Relaxed structures from a DFT study of the gas-phase ligand exchange TaCl5 + Zn(C2H5)2 → Ta(C2H5)Cl4 + Zn(C2H5)Cl

They can include metastable forms and fragments. Learned potentials proposed many of the starting structures.

The products' complex (4 C, 5 Cl, 10 H, 1 Ta and 1 Zn atoms, singlet), relaxed in ωB97X-D3(BJ):
21
pbc="F F F"
Ta 1.98 0.246 1.109
Cl 3.934 1.238 0.498
Cl 2.665 -0.325 3.202
Cl -0.29 -0.689 1.511
Cl 1.024 0.942 -1.035
Cl 0.801 2.298 1.898
Zn -0.899 1.397 0.45
C 2.281 -1.694 0.271
H 3.387 -1.68 0.172
H 2.067 -2.363 1.123
C 1.62 -2.219 -0.997
H 0.523 -2.172 -0.91
H 1.901 -3.268 -1.184
H 1.911 -1.627 -1.877
C -2.668 1.992 -0.139
H -3.225 2.349 0.744
H -2.538 2.871 -0.793
C -3.46 0.896 -0.865
H -3.621 0.014 -0.223
H -4.457 1.249 -1.185
H -2.937 0.544 -1.769
